Relaxed structures from a DFT study of the reaction O-AlMe2* + H2O2 → O-AlMe(OMe)* + H2O (oxidant's insertion; following O-H* + AlMe3 → O-AlMe2* + CH4; the grafted Al is bonded to one O and one OH of the surface) on hydroxylated α-Al2O3(0001), with 15.3 bridging OH per nm²

They can include metastable forms and reference structures, such as a clean host or a free molecule. Learned potentials proposed many of the starting structures, and made any amorphous part.

A molecule (2 H and 2 O atoms), relaxed in r2SCAN+rVV10:
4
pbc="F F F"
O 0.476 -0.376 0.477
O -0.723 -0.035 -0.268
H 1.108 -0.458 -0.247
H -0.862 0.87 0.038

A slab (50 Al, 2 C, 28 H and 86 O atoms), relaxed in r2SCAN+rVV10 with the first 35 atoms held:
166
Lattice="12.5758 0 0 -6.2879 10.891 0 0 0 25" pbc="T T F"
Al 0.001 0 6
Al 8.085 1.556 6
Al 3.594 3.112 6
Al -0.897 4.668 6
Al 7.187 6.224 6
Al 2.696 7.78 6
Al -1.796 9.335 6
O 11.002 0.59 6.137
O 1.299 1.069 6.137
O 3.871 1.453 6.137
O 6.511 2.146 6.137
O 9.383 2.625 6.137
O -0.621 3.009 6.137
O 2.019 3.702 6.137
O 4.892 4.181 6.137
O 7.464 4.565 6.137
O -2.472 5.258 6.137
O 0.401 5.737 6.137
O 2.972 6.121 6.137
O 5.612 6.814 6.137
O -4.091 7.293 6.137
O -1.519 7.677 6.137
O 1.121 8.369 6.137
O 3.994 8.848 6.137
O 6.565 9.233 6.137
O -3.37 9.925 6.137
O -0.498 10.404 6.137
O 2.074 10.788 6.137
Al 5.39 1.038 7.002
Al 0.899 2.594 7.002
Al 8.984 4.149 7.002
Al 4.492 5.705 7.002
Al 0.001 7.261 7.002
Al -4.49 8.817 7.002
Al 3.594 10.373 7.002
Al 2.695 0.518 7.283
Al 10.78 2.073 7.28
Al 6.289 3.631 7.281
Al 1.798 5.189 7.281
Al -2.696 6.743 7.279
Al 5.39 8.299 7.282
Al 0.9 9.853 7.281
O 4.276 0.067 8.284
O 6.788 0.558 8.279
O 9.598 0.932 8.278
O -0.212 1.622 8.278
O 2.298 2.122 8.287
O 5.109 2.49 8.286
O 7.868 3.174 8.281
O 10.378 3.669 8.273
O 0.619 4.046 8.283
O 3.379 4.729 8.283
O 5.89 5.221 8.279
O 8.696 5.598 8.278
O -1.119 6.29 8.273
O 1.399 6.784 8.278
O 4.206 7.153 8.277
O 6.973 7.845 8.277
O -3.092 8.339 8.277
O -0.285 8.713 8.281
O 2.475 9.4 8.279
O 4.994 9.894 8.275
O -4.772 10.27 8.278
Al 8.088 1.551 9.146
Al -0.906 4.666 9.139
Al 0.003 0 9.15
Al 3.6 3.112 9.155
Al 7.187 6.223 9.15
Al 2.698 7.782 9.163
Al -1.799 9.334 9.155
Al 5.391 1.033 9.617
Al 0.9 2.597 9.617
Al 8.975 4.146 9.611
Al 4.494 5.707 9.609
Al -0.01 7.273 9.603
Al -4.491 8.813 9.612
Al 3.594 10.366 9.611
O -0.633 3.229 10.443
O 0.193 5.64 10.441
O 5.806 6.704 10.445
O 8.36 0.112 10.461
O 11.191 0.476 10.461
O 1.119 0.97 10.471
O 3.864 1.674 10.464
O 6.701 2.03 10.475
O 9.196 2.514 10.467
O 2.218 3.61 10.502
O 4.694 4.079 10.491
O 7.457 4.777 10.469
O -2.295 5.141 10.462
O 2.971 6.322 10.46
O 8.302 7.181 10.464
O -1.524 7.898 10.463
O 1.304 8.237 10.479
O 3.8 8.738 10.453
O 6.568 9.46 10.456
O -3.183 9.809 10.469
O -0.678 10.295 10.472
Al 1.744 5.227 11.331
Al 2.698 0.506 11.394
Al 10.787 2.067 11.385
Al 6.287 3.625 11.389
Al -2.694 6.734 11.396
Al 5.391 8.305 11.369
Al 0.91 9.836 11.393
Al 12.559 0.02 11.725
Al 8.079 1.55 11.71
Al 3.58 3.099 11.734
Al -0.927 4.675 11.705
Al 7.159 6.244 11.72
Al -1.809 9.344 11.729
Al 2.66 7.752 11.764
O 0.639 4.187 12.494
O 4.259 7.343 12.511
O 6.956 0.441 12.624
O 9.616 1.093 12.558
O -0.419 1.545 12.62
O 2.456 1.996 12.63
H 0.329 2.166 12.642
O 5.133 2.636 12.554
O 7.697 3.093 12.633
O -2.046 3.552 12.602
H 8.448 3.719 12.637
O 6.014 5.112 12.582
O 8.698 5.756 12.564
O -1.311 6.191 12.619
O 6.768 7.768 12.615
O -2.939 8.213 12.609
H 7.527 8.373 12.648
O -0.264 8.861 12.567
O 2.273 9.301 12.63
O 5.139 9.788 12.598
H 3.048 9.889 12.65
O -4.764 10.434 12.567
O -2.214 10.868 12.627
H 4.827 0.59 12.654
H 4.208 5.093 12.671
O 1.695 6.548 12.694
H -0.559 6.804 12.663
O 3.344 4.622 12.81
H 7.354 0.133 13.443
H 0.692 4.388 13.438
H 4.44 7.509 13.435
H 5.496 9.488 13.437
H 9.811 1.288 13.474
H 2.837 1.703 13.461
H 5.301 2.791 13.491
H -1.683 3.285 13.45
H 6.272 4.939 13.502
H 8.841 5.964 13.487
H -2.578 7.935 13.454
H -0.087 9.083 13.481
H -4.6 10.663 13.481
H 7.124 2.955 14.12
Al 2.462 5.713 14.068
O 6.606 2.977 14.986
H 4.852 6.493 14.964
H 0.12 4.984 15.147
O 6.678 4.417 15.234
H 1.261 3.645 15.254
C 1.183 4.739 15.266
C 3.802 6.559 15.276
H 3.595 7.625 15.441
H 5.857 4.548 15.728
H 1.433 5.041 16.288
H 3.742 6.101 16.27

A slab (50 Al, 2 C, 28 H and 86 O atoms), relaxed in r2SCAN+rVV10 with the first 35 atoms held:
166
Lattice="12.5758 0 0 -6.2879 10.891 0 0 0 25" pbc="T T F"
Al 0.001 0 6
Al 8.085 1.556 6
Al 3.594 3.112 6
Al -0.897 4.668 6
Al 7.187 6.224 6
Al 2.696 7.78 6
Al -1.796 9.335 6
O 11.002 0.59 6.137
O 1.299 1.069 6.137
O 3.871 1.453 6.137
O 6.511 2.146 6.137
O 9.383 2.625 6.137
O -0.621 3.009 6.137
O 2.019 3.702 6.137
O 4.892 4.181 6.137
O 7.464 4.565 6.137
O -2.472 5.258 6.137
O 0.401 5.737 6.137
O 2.972 6.121 6.137
O 5.612 6.814 6.137
O -4.091 7.293 6.137
O -1.519 7.677 6.137
O 1.121 8.369 6.137
O 3.994 8.848 6.137
O 6.565 9.233 6.137
O -3.37 9.925 6.137
O -0.498 10.404 6.137
O 2.074 10.788 6.137
Al 5.39 1.038 7.002
Al 0.899 2.594 7.002
Al 8.984 4.149 7.002
Al 4.492 5.705 7.002
Al 0.001 7.261 7.002
Al -4.49 8.817 7.002
Al 3.594 10.373 7.002
Al 2.695 0.519 7.283
Al 10.78 2.073 7.281
Al 6.29 3.63 7.281
Al 1.798 5.188 7.281
Al -2.695 6.743 7.279
Al 5.391 8.299 7.28
Al 0.899 9.854 7.28
O 4.275 0.068 8.283
O 6.788 0.558 8.279
O 9.596 0.93 8.281
O -0.214 1.621 8.278
O 2.298 2.121 8.288
O 5.107 2.491 8.286
O 7.868 3.174 8.281
O 10.378 3.669 8.273
O 0.619 4.046 8.283
O 3.38 4.729 8.283
O 5.89 5.221 8.28
O 8.698 5.598 8.277
O -1.118 6.289 8.273
O 1.4 6.785 8.277
O 4.209 7.153 8.277
O 6.973 7.845 8.277
O -3.092 8.34 8.276
O -0.284 8.713 8.28
O 2.476 9.4 8.278
O 4.993 9.894 8.276
O -4.773 10.271 8.278
Al -0.905 4.666 9.14
Al 7.191 6.223 9.149
Al 0.002 0 9.151
Al 8.085 1.551 9.155
Al 3.599 3.112 9.158
Al 2.698 7.782 9.152
Al -1.798 9.335 9.154
Al 5.388 1.034 9.615
Al 0.897 2.598 9.617
Al 8.977 4.144 9.612
Al 4.498 5.705 9.607
Al -0.008 7.272 9.605
Al -4.489 8.816 9.611
Al 3.59 10.368 9.613
O -0.634 3.228 10.443
O 0.195 5.639 10.442
O 5.811 6.7 10.448
O 8.359 0.108 10.474
O 11.188 0.474 10.465
O 1.117 0.971 10.471
O 3.866 1.681 10.469
O 6.697 2.029 10.467
O 9.195 2.512 10.467
O 2.217 3.611 10.499
O 4.696 4.085 10.501
O 7.461 4.782 10.466
O -2.294 5.141 10.462
O 2.971 6.32 10.451
O 8.306 7.185 10.462
O -1.525 7.898 10.457
O 1.309 8.244 10.478
O 3.802 8.735 10.455
O 6.569 9.461 10.456
O -3.185 9.811 10.468
O -0.683 10.293 10.465
Al 1.747 5.226 11.343
Al 2.698 0.51 11.392
Al 10.781 2.067 11.387
Al 6.301 3.62 11.388
Al -2.688 6.737 11.391
Al 5.399 8.304 11.367
Al 0.896 9.837 11.393
Al 12.557 0.021 11.727
Al 8.068 1.563 11.731
Al 3.571 3.115 11.74
Al -0.93 4.675 11.706
Al 7.169 6.248 11.717
Al 2.678 7.738 11.733
Al -1.81 9.346 11.728
O 0.635 4.189 12.494
O 4.27 7.327 12.494
O 6.933 0.431 12.596
H 4.828 0.59 12.639
O 9.609 1.09 12.567
O -0.422 1.543 12.622
O 2.45 2.001 12.629
H 0.327 2.163 12.64
O 5.124 2.644 12.565
O 7.662 3.09 12.63
O -2.046 3.549 12.603
O 6.033 5.113 12.608
O 8.704 5.762 12.567
O -1.312 6.193 12.617
O 6.774 7.77 12.614
O -2.934 8.215 12.613
H 7.532 8.377 12.646
O -0.268 8.871 12.564
O 2.307 9.288 12.64
O 5.136 9.783 12.598
H 3.076 9.89 12.65
O -4.765 10.435 12.565
O -2.218 10.873 12.622
H 8.418 3.701 12.657
H 4.138 5.141 12.677
O 1.681 6.574 12.673
H -0.558 6.804 12.675
O 3.293 4.646 12.805
H -1.676 3.282 13.448
H 0.701 4.355 13.443
H 6.415 4.838 13.446
H 4.472 7.43 13.424
H -2.549 7.942 13.45
H 5.492 9.477 13.435
H 7.172 0.206 13.497
H 9.786 1.319 13.479
H 2.832 1.704 13.458
H 5.312 2.846 13.481
H 8.873 6.018 13.474
H -0.114 9.052 13.498
H -4.598 10.659 13.48
Al 2.383 5.784 14.103
H 1.758 8.969 14.151
H 4.828 6.256 15.011
O 1.219 9.034 14.995
H 1.317 3.581 15.182
H 0.127 4.886 15.211
C 1.2 4.668 15.274
C 3.808 6.577 15.254
O 0.941 7.638 15.304
H 3.82 7.676 15.272
H 1.368 7.569 16.169
H 1.481 4.901 16.307
H 3.645 6.273 16.294

A slab (50 Al, 2 C, 28 H and 86 O atoms), relaxed in r2SCAN+rVV10 with the first 35 atoms held:
166
Lattice="12.5758 0 0 -6.2879 10.891 0 0 0 25" pbc="T T F"
Al 0.001 0 6
Al 8.085 1.556 6
Al 3.594 3.112 6
Al -0.897 4.668 6
Al 7.187 6.224 6
Al 2.696 7.78 6
Al -1.796 9.335 6
O 11.002 0.59 6.137
O 1.299 1.069 6.137
O 3.871 1.453 6.137
O 6.511 2.146 6.137
O 9.383 2.625 6.137
O -0.621 3.009 6.137
O 2.019 3.702 6.137
O 4.892 4.181 6.137
O 7.464 4.565 6.137
O -2.472 5.258 6.137
O 0.401 5.737 6.137
O 2.972 6.121 6.137
O 5.612 6.814 6.137
O -4.091 7.293 6.137
O -1.519 7.677 6.137
O 1.121 8.369 6.137
O 3.994 8.848 6.137
O 6.565 9.233 6.137
O -3.37 9.925 6.137
O -0.498 10.404 6.137
O 2.074 10.788 6.137
Al 5.39 1.038 7.002
Al 0.899 2.594 7.002
Al 8.984 4.149 7.002
Al 4.492 5.705 7.002
Al 0.001 7.261 7.002
Al -4.49 8.817 7.002
Al 3.594 10.373 7.002
Al 2.695 0.519 7.283
Al 10.779 2.072 7.28
Al 6.29 3.63 7.282
Al 1.799 5.189 7.28
Al -2.696 6.744 7.277
Al 5.39 8.299 7.281
Al 0.9 9.855 7.281
O 4.276 0.069 8.284
O 6.788 0.557 8.279
O 9.598 0.932 8.279
O -0.212 1.622 8.278
O 2.299 2.122 8.29
O 5.109 2.491 8.287
O 7.869 3.175 8.283
O 10.378 3.67 8.273
O 0.621 4.046 8.283
O 3.381 4.727 8.285
O 5.891 5.22 8.282
O 8.698 5.598 8.278
O -1.12 6.289 8.27
O 1.4 6.783 8.276
O 4.208 7.152 8.278
O 6.971 7.846 8.277
O -3.093 8.341 8.275
O -0.286 8.712 8.28
O 2.476 9.4 8.278
O 4.993 9.894 8.275
O -4.774 10.272 8.278
Al -0.906 4.667 9.129
Al 7.189 6.225 9.148
Al 0 -0.001 9.151
Al 8.087 1.548 9.156
Al 3.604 3.11 9.16
Al 2.698 7.782 9.16
Al -1.801 9.336 9.157
Al 5.392 1.029 9.619
Al 0.901 2.595 9.615
Al 8.976 4.143 9.613
Al 4.497 5.705 9.609
Al -0.011 7.279 9.597
Al -4.491 8.82 9.61
Al 3.59 10.366 9.615
O -0.636 3.226 10.438
O 0.188 5.638 10.431
O 8.361 0.113 10.468
O 11.189 0.475 10.463
O 1.119 0.972 10.472
O 3.867 1.681 10.469
O 6.7 2.028 10.468
O 9.197 2.515 10.469
O 2.222 3.614 10.502
O 4.699 4.085 10.506
O 7.465 4.784 10.472
O -2.298 5.143 10.473
O 2.973 6.32 10.456
O 5.808 6.698 10.452
O 8.301 7.184 10.458
O -1.533 7.892 10.453
O 1.308 8.236 10.471
O 3.803 8.734 10.452
O 6.568 9.461 10.457
O -3.183 9.814 10.463
O -0.68 10.288 10.472
Al 1.74 5.231 11.314
Al 2.702 0.509 11.394
Al 10.778 2.062 11.386
Al 6.306 3.618 11.389
Al -2.7 6.747 11.386
Al 5.391 8.303 11.372
Al 0.91 9.834 11.408
Al 12.557 0.019 11.727
Al 8.065 1.56 11.734
Al 3.58 3.114 11.746
Al -0.921 4.653 11.686
Al 7.168 6.247 11.715
Al -1.807 9.344 11.734
Al 2.664 7.754 11.757
O 0.646 4.179 12.478
O 4.26 7.328 12.509
O -0.263 8.852 12.542
O 6.937 0.431 12.609
O 9.612 1.1 12.566
O -0.421 1.545 12.619
O 2.456 2.004 12.633
H 0.332 2.159 12.633
O 5.137 2.636 12.555
O 7.665 3.092 12.63
O -2.036 3.56 12.611
O 6.035 5.114 12.615
O 8.708 5.786 12.596
O -1.254 6.202 12.595
H -0.494 6.816 12.554
O 6.773 7.771 12.611
O -2.939 8.216 12.594
H 7.527 8.385 12.632
O 2.279 9.295 12.629
O 5.138 9.784 12.598
O -4.764 10.438 12.566
O -2.217 10.87 12.625
H 4.838 0.575 12.651
H 8.423 3.7 12.67
H 4.201 5.108 12.717
O 1.67 6.551 12.666
H 3.048 9.889 12.655
O 3.342 4.632 12.848
H -1.663 3.271 13.447
H 0.711 4.356 13.425
H 4.438 7.5 13.434
H 5.487 9.488 13.442
H 7.266 0.125 13.457
H 9.791 1.305 13.482
H 2.836 1.704 13.462
H 5.35 2.786 13.475
H 6.418 4.836 13.451
H 8.778 6.136 13.487
H -2.698 8.022 13.509
H -0.118 8.827 13.491
H -4.596 10.653 13.483
Al 2.416 5.746 14.065
H -1.619 6.445 14.124
O -1.898 6.827 15.013
H 4.69 6.57 15.133
H 1.248 3.616 15.189
H 0.092 4.933 15.188
H 3.472 7.845 15.188
C 1.165 4.708 15.255
C 3.619 6.76 15.276
O -0.777 7.713 15.278
H -0.204 7.136 15.802
H 1.454 4.952 16.283
H 3.414 6.516 16.322

A slab (50 Al, 2 C, 28 H and 86 O atoms), relaxed in r2SCAN+rVV10 with the first 35 atoms held:
166
Lattice="12.5758 0 0 -6.2879 10.891 0 0 0 25" pbc="T T F"
Al 0.001 0 6
Al 8.085 1.556 6
Al 3.594 3.112 6
Al -0.897 4.668 6
Al 7.187 6.224 6
Al 2.696 7.78 6
Al -1.796 9.335 6
O 11.002 0.59 6.137
O 1.299 1.069 6.137
O 3.871 1.453 6.137
O 6.511 2.146 6.137
O 9.383 2.625 6.137
O -0.621 3.009 6.137
O 2.019 3.702 6.137
O 4.892 4.181 6.137
O 7.464 4.565 6.137
O -2.472 5.258 6.137
O 0.401 5.737 6.137
O 2.972 6.121 6.137
O 5.612 6.814 6.137
O -4.091 7.293 6.137
O -1.519 7.677 6.137
O 1.121 8.369 6.137
O 3.994 8.848 6.137
O 6.565 9.233 6.137
O -3.37 9.925 6.137
O -0.498 10.404 6.137
O 2.074 10.788 6.137
Al 5.39 1.038 7.002
Al 0.899 2.594 7.002
Al 8.984 4.149 7.002
Al 4.492 5.705 7.002
Al 0.001 7.261 7.002
Al -4.49 8.817 7.002
Al 3.594 10.373 7.002
Al 2.695 0.518 7.283
Al 10.78 2.073 7.28
Al 6.289 3.631 7.28
Al 1.798 5.189 7.281
Al -2.695 6.743 7.279
Al 5.39 8.299 7.281
Al 0.9 9.853 7.28
O 4.276 0.067 8.284
O 6.788 0.559 8.279
O 9.598 0.932 8.277
O -0.212 1.621 8.278
O 2.298 2.122 8.287
O 5.11 2.49 8.286
O 7.868 3.174 8.281
O 10.378 3.669 8.272
O 0.619 4.046 8.283
O 3.379 4.729 8.282
O 5.89 5.221 8.279
O 8.696 5.598 8.278
O -1.119 6.29 8.273
O 1.4 6.784 8.278
O 4.206 7.153 8.277
O 6.973 7.845 8.277
O -3.092 8.339 8.277
O -0.285 8.713 8.281
O 2.475 9.4 8.279
O 4.994 9.894 8.275
O -4.772 10.27 8.278
Al 8.088 1.551 9.146
Al -0.906 4.666 9.138
Al 0.003 0 9.15
Al 3.6 3.112 9.155
Al 7.187 6.223 9.15
Al 2.698 7.782 9.163
Al -1.799 9.334 9.156
Al 5.391 1.033 9.617
Al 0.9 2.597 9.617
Al 8.975 4.146 9.61
Al 4.494 5.707 9.608
Al -0.01 7.273 9.603
Al -4.49 8.814 9.612
Al 3.594 10.365 9.611
O -0.633 3.229 10.442
O 0.193 5.64 10.441
O 5.807 6.704 10.445
O 8.361 0.112 10.461
O 11.191 0.476 10.461
O 1.12 0.97 10.471
O 3.865 1.674 10.464
O 6.701 2.03 10.475
O 9.196 2.514 10.467
O 2.218 3.61 10.501
O 4.694 4.079 10.49
O 7.457 4.777 10.468
O -2.295 5.141 10.463
O 2.971 6.322 10.46
O 8.302 7.181 10.464
O -1.524 7.898 10.463
O 1.304 8.237 10.479
O 3.8 8.737 10.453
O 6.569 9.461 10.456
O -3.183 9.809 10.469
O -0.677 10.295 10.472
Al 1.744 5.227 11.332
Al 2.699 0.506 11.394
Al 10.787 2.067 11.384
Al 6.288 3.625 11.389
Al -2.693 6.735 11.396
Al 5.391 8.305 11.369
Al 0.911 9.836 11.394
Al 12.559 0.02 11.725
Al 8.079 1.55 11.71
Al 3.58 3.1 11.734
Al -0.928 4.675 11.704
Al 7.16 6.244 11.72
Al -1.809 9.345 11.729
Al 2.66 7.752 11.764
O 0.639 4.186 12.493
O 4.259 7.342 12.51
O 6.957 0.44 12.624
O 9.616 1.093 12.558
O -0.419 1.545 12.62
O 2.457 1.997 12.63
H 0.329 2.165 12.642
O 5.133 2.637 12.556
O 7.698 3.093 12.633
O -2.045 3.551 12.601
H 8.448 3.719 12.637
O 6.015 5.112 12.582
O 8.699 5.755 12.563
O -1.311 6.191 12.618
O 6.768 7.767 12.615
O -2.938 8.213 12.609
H 7.527 8.373 12.648
O -0.264 8.862 12.568
O 2.274 9.301 12.63
O 5.139 9.788 12.597
H 3.048 9.889 12.649
O -4.764 10.434 12.566
O -2.214 10.868 12.627
H 4.828 0.59 12.655
H 4.205 5.099 12.667
O 1.693 6.548 12.694
H -0.557 6.804 12.662
O 3.343 4.625 12.808
H 7.354 0.133 13.443
H -1.68 3.284 13.449
H 0.694 4.381 13.437
H 4.441 7.509 13.434
H 5.494 9.488 13.437
H 9.809 1.293 13.473
H 2.841 1.703 13.46
H 5.298 2.801 13.492
H 6.273 4.942 13.502
H 8.842 5.962 13.487
H -2.577 7.935 13.454
H -0.088 9.083 13.482
H -4.601 10.666 13.48
H 7.127 2.957 14.12
Al 2.459 5.713 14.069
O 6.612 2.985 14.988
H 4.84 6.477 14.978
H 1.247 3.625 15.211
O 6.701 4.426 15.231
H 0.131 4.988 15.168
C 1.192 4.719 15.261
C 3.788 6.585 15.271
H 3.606 7.662 15.38
H 5.9 4.559 15.756
H 1.464 4.981 16.288
H 3.702 6.177 16.284

A slab (50 Al, 2 C, 26 H and 85 O atoms), relaxed in r2SCAN+rVV10 with the first 35 atoms held:
163
Lattice="12.5758 0 0 -6.2879 10.891 0 0 0 25" pbc="T T F"
Al 0.001 0 6
Al 8.085 1.556 6
Al 3.594 3.112 6
Al -0.897 4.668 6
Al 7.187 6.224 6
Al 2.696 7.78 6
Al -1.796 9.335 6
O 11.002 0.59 6.137
O 1.299 1.069 6.137
O 3.871 1.453 6.137
O 6.511 2.146 6.137
O 9.383 2.625 6.137
O -0.621 3.009 6.137
O 2.019 3.702 6.137
O 4.892 4.181 6.137
O 7.464 4.565 6.137
O -2.472 5.258 6.137
O 0.401 5.737 6.137
O 2.972 6.121 6.137
O 5.612 6.814 6.137
O -4.091 7.293 6.137
O -1.519 7.677 6.137
O 1.121 8.369 6.137
O 3.994 8.848 6.137
O 6.565 9.233 6.137
O -3.37 9.925 6.137
O -0.498 10.404 6.137
O 2.074 10.788 6.137
Al 5.39 1.038 7.002
Al 0.899 2.594 7.002
Al 8.984 4.149 7.002
Al 4.492 5.705 7.002
Al 0.001 7.261 7.002
Al -4.49 8.817 7.002
Al 3.594 10.373 7.002
Al 2.695 0.519 7.283
Al 10.78 2.073 7.28
Al 6.29 3.631 7.281
Al 1.797 5.188 7.281
Al -2.695 6.743 7.278
Al 5.39 8.299 7.282
Al 0.9 9.854 7.28
O 4.275 0.068 8.283
O 6.788 0.557 8.277
O 9.598 0.931 8.278
O -0.212 1.621 8.277
O 2.298 2.122 8.289
O 5.108 2.491 8.285
O 7.868 3.174 8.281
O 10.378 3.669 8.27
O 0.62 4.046 8.284
O 3.38 4.729 8.285
O 5.89 5.222 8.282
O 8.697 5.599 8.276
O -1.12 6.29 8.271
O 1.4 6.784 8.277
O 4.207 7.153 8.28
O 6.971 7.845 8.279
O -3.093 8.34 8.276
O -0.285 8.713 8.279
O 2.477 9.399 8.279
O 4.993 9.893 8.276
O -4.773 10.271 8.279
Al -0.909 4.666 9.141
Al 7.189 6.223 9.149
Al 0.002 0.001 9.151
Al 8.089 1.549 9.151
Al 3.601 3.111 9.157
Al 2.698 7.781 9.161
Al -1.8 9.335 9.154
Al 5.391 1.031 9.613
Al 0.898 2.599 9.618
Al 8.977 4.144 9.611
Al 4.494 5.705 9.612
Al -0.012 7.275 9.599
Al -4.492 8.817 9.612
Al 3.593 10.366 9.614
O -0.637 3.227 10.438
O 0.186 5.643 10.433
O 8.362 0.112 10.463
O 11.19 0.475 10.463
O 1.12 0.972 10.471
O 3.867 1.678 10.467
O 6.7 2.025 10.463
O 9.195 2.513 10.464
O 2.225 3.613 10.502
O 4.703 4.082 10.5
O 7.461 4.785 10.465
O -2.296 5.14 10.461
O 2.972 6.319 10.465
O 5.803 6.7 10.46
O 8.302 7.185 10.462
O -1.526 7.9 10.457
O 1.306 8.237 10.473
O 3.802 8.735 10.459
O 6.568 9.461 10.459
O -3.185 9.813 10.469
O -0.68 10.293 10.469
Al 1.722 5.225 11.322
Al 2.7 0.511 11.394
Al 10.78 2.068 11.385
Al 6.309 3.615 11.379
Al -2.689 6.734 11.386
Al 5.392 8.306 11.377
Al 0.911 9.836 11.39
Al 12.559 0.026 11.726
Al 8.068 1.561 11.725
Al 3.584 3.111 11.739
Al -0.925 4.67 11.715
Al 7.167 6.251 11.718
Al -1.81 9.345 11.726
Al 2.664 7.754 11.756
O 5.143 2.625 12.548
O 0.638 4.19 12.487
O 4.256 7.338 12.536
O 6.945 0.428 12.612
H 4.836 0.584 12.644
O 9.609 1.092 12.564
O -0.42 1.55 12.62
O 2.463 2.003 12.632
H 0.318 2.185 12.632
O 7.667 3.092 12.624
O -2.049 3.549 12.604
H 8.427 3.699 12.649
O 6.033 5.108 12.612
O 8.702 5.762 12.564
O -1.319 6.194 12.611
O 6.771 7.77 12.619
O -2.938 8.215 12.608
H 7.529 8.378 12.648
O -0.265 8.853 12.56
O 2.272 9.297 12.63
O 5.142 9.788 12.602
O -4.763 10.44 12.569
O -2.212 10.869 12.627
H 4.265 5.073 12.707
O 1.688 6.55 12.678
H -0.562 6.801 12.667
H 3.039 9.894 12.654
O 3.388 4.625 12.842
H 7.338 0.137 13.439
H -1.672 3.29 13.448
H 6.421 4.826 13.444
H -2.558 7.934 13.444
H 5.509 9.497 13.441
H 9.79 1.329 13.473
H 2.849 1.706 13.46
H 5.346 2.797 13.467
H 0.733 4.345 13.46
H 8.882 6.004 13.472
H 4.437 7.557 13.45
H -0.076 9.063 13.474
H -4.602 10.68 13.481
Al 2.497 5.755 14.024
O 1.316 4.775 14.884
H 4.735 6.485 15.187
H 1.401 2.755 15.311
C 3.662 6.644 15.341
H 3.499 7.73 15.357
C 1.645 3.728 15.76
H 2.714 3.716 16.021
H 3.438 6.296 16.353
H 1.08 3.818 16.694

A slab (50 Al, 2 C, 26 H and 85 O atoms), relaxed in r2SCAN+rVV10 with the first 35 atoms held:
163
Lattice="12.5758 0 0 -6.2879 10.891 0 0 0 25" pbc="T T F"
Al 0.001 0 6
Al 8.085 1.556 6
Al 3.594 3.112 6
Al -0.897 4.668 6
Al 7.187 6.224 6
Al 2.696 7.78 6
Al -1.796 9.335 6
O 11.002 0.59 6.137
O 1.299 1.069 6.137
O 3.871 1.453 6.137
O 6.511 2.146 6.137
O 9.383 2.625 6.137
O -0.621 3.009 6.137
O 2.019 3.702 6.137
O 4.892 4.181 6.137
O 7.464 4.565 6.137
O -2.472 5.258 6.137
O 0.401 5.737 6.137
O 2.972 6.121 6.137
O 5.612 6.814 6.137
O -4.091 7.293 6.137
O -1.519 7.677 6.137
O 1.121 8.369 6.137
O 3.994 8.848 6.137
O 6.565 9.233 6.137
O -3.37 9.925 6.137
O -0.498 10.404 6.137
O 2.074 10.788 6.137
Al 5.39 1.038 7.002
Al 0.899 2.594 7.002
Al 8.984 4.149 7.002
Al 4.492 5.705 7.002
Al 0.001 7.261 7.002
Al -4.49 8.817 7.002
Al 3.594 10.373 7.002
Al 2.695 0.519 7.283
Al 10.78 2.073 7.28
Al 6.29 3.63 7.281
Al 1.798 5.188 7.281
Al -2.695 6.743 7.278
Al 5.39 8.299 7.282
Al 0.9 9.854 7.28
O 4.275 0.068 8.284
O 6.788 0.557 8.277
O 9.598 0.931 8.277
O -0.212 1.621 8.277
O 2.298 2.122 8.288
O 5.108 2.491 8.286
O 7.868 3.175 8.281
O 10.377 3.67 8.271
O 0.62 4.047 8.284
O 3.381 4.729 8.284
O 5.89 5.222 8.282
O 8.697 5.599 8.277
O -1.12 6.29 8.271
O 1.4 6.784 8.277
O 4.208 7.153 8.279
O 6.971 7.845 8.279
O -3.093 8.34 8.277
O -0.286 8.713 8.279
O 2.477 9.399 8.279
O 4.994 9.893 8.276
O -4.773 10.27 8.279
Al -0.909 4.665 9.141
Al 7.19 6.223 9.149
Al 0.002 0.001 9.151
Al 8.088 1.549 9.151
Al 3.6 3.111 9.157
Al 2.698 7.78 9.16
Al -1.8 9.336 9.154
Al 5.39 1.032 9.614
Al 0.899 2.598 9.618
Al 8.977 4.144 9.611
Al 4.495 5.705 9.611
Al -0.012 7.276 9.598
Al -4.491 8.817 9.612
Al 3.593 10.366 9.613
O -0.637 3.228 10.437
O 0.184 5.643 10.433
O 8.362 0.112 10.462
O 11.19 0.475 10.462
O 1.12 0.971 10.47
O 3.867 1.679 10.467
O 6.7 2.026 10.464
O 9.196 2.514 10.464
O 2.227 3.617 10.496
O 4.702 4.083 10.502
O 7.461 4.784 10.466
O -2.295 5.139 10.466
O 2.973 6.32 10.461
O 5.804 6.7 10.46
O 8.303 7.185 10.463
O -1.526 7.9 10.459
O 1.306 8.238 10.472
O 3.803 8.734 10.458
O 6.568 9.46 10.46
O -3.185 9.812 10.47
O -0.679 10.294 10.469
Al 1.722 5.227 11.316
Al 2.7 0.511 11.398
Al 10.781 2.067 11.382
Al 6.308 3.615 11.381
Al -2.689 6.734 11.388
Al 5.392 8.305 11.377
Al 0.911 9.836 11.389
Al 12.558 0.024 11.725
Al 8.068 1.562 11.725
Al 3.583 3.111 11.738
Al -0.921 4.669 11.718
Al 7.167 6.25 11.718
Al -1.81 9.347 11.726
Al 2.664 7.755 11.754
O 5.141 2.625 12.548
O 0.644 4.188 12.479
O 4.256 7.335 12.536
O 6.947 0.427 12.613
H 4.828 0.59 12.65
O 9.61 1.093 12.562
O -0.42 1.548 12.617
O 2.451 2.007 12.616
H 0.323 2.176 12.63
O 7.667 3.092 12.625
O -2.043 3.548 12.609
O 6.033 5.109 12.613
O 8.702 5.763 12.569
O -1.312 6.195 12.618
O 6.772 7.769 12.619
O -2.937 8.215 12.609
H 7.528 8.379 12.647
O -0.265 8.854 12.562
O 2.273 9.297 12.629
O 5.141 9.786 12.602
O -4.765 10.439 12.57
O -2.214 10.868 12.628
H 8.427 3.699 12.652
H 4.261 5.073 12.716
O 1.687 6.549 12.667
H -0.556 6.805 12.656
H 3.04 9.894 12.652
O 3.386 4.623 12.853
H 7.343 0.138 13.439
H -1.656 3.27 13.443
H 6.422 4.825 13.446
H 4.428 7.566 13.449
H -2.553 7.936 13.444
H 5.506 9.498 13.441
H 9.791 1.327 13.472
H 2.777 1.754 13.482
H 5.337 2.794 13.469
H 0.774 4.283 13.456
H 8.868 6.019 13.475
H -0.083 9.084 13.473
H -4.601 10.675 13.482
Al 2.49 5.749 14.022
O 1.383 4.682 14.883
H 4.652 6.565 15.232
H -0.442 5.577 15.307
C 3.574 6.735 15.339
H 3.414 7.819 15.293
C 0.431 5.14 15.812
H 0.084 4.307 16.433
H 3.322 6.431 16.36
H 0.849 5.901 16.484
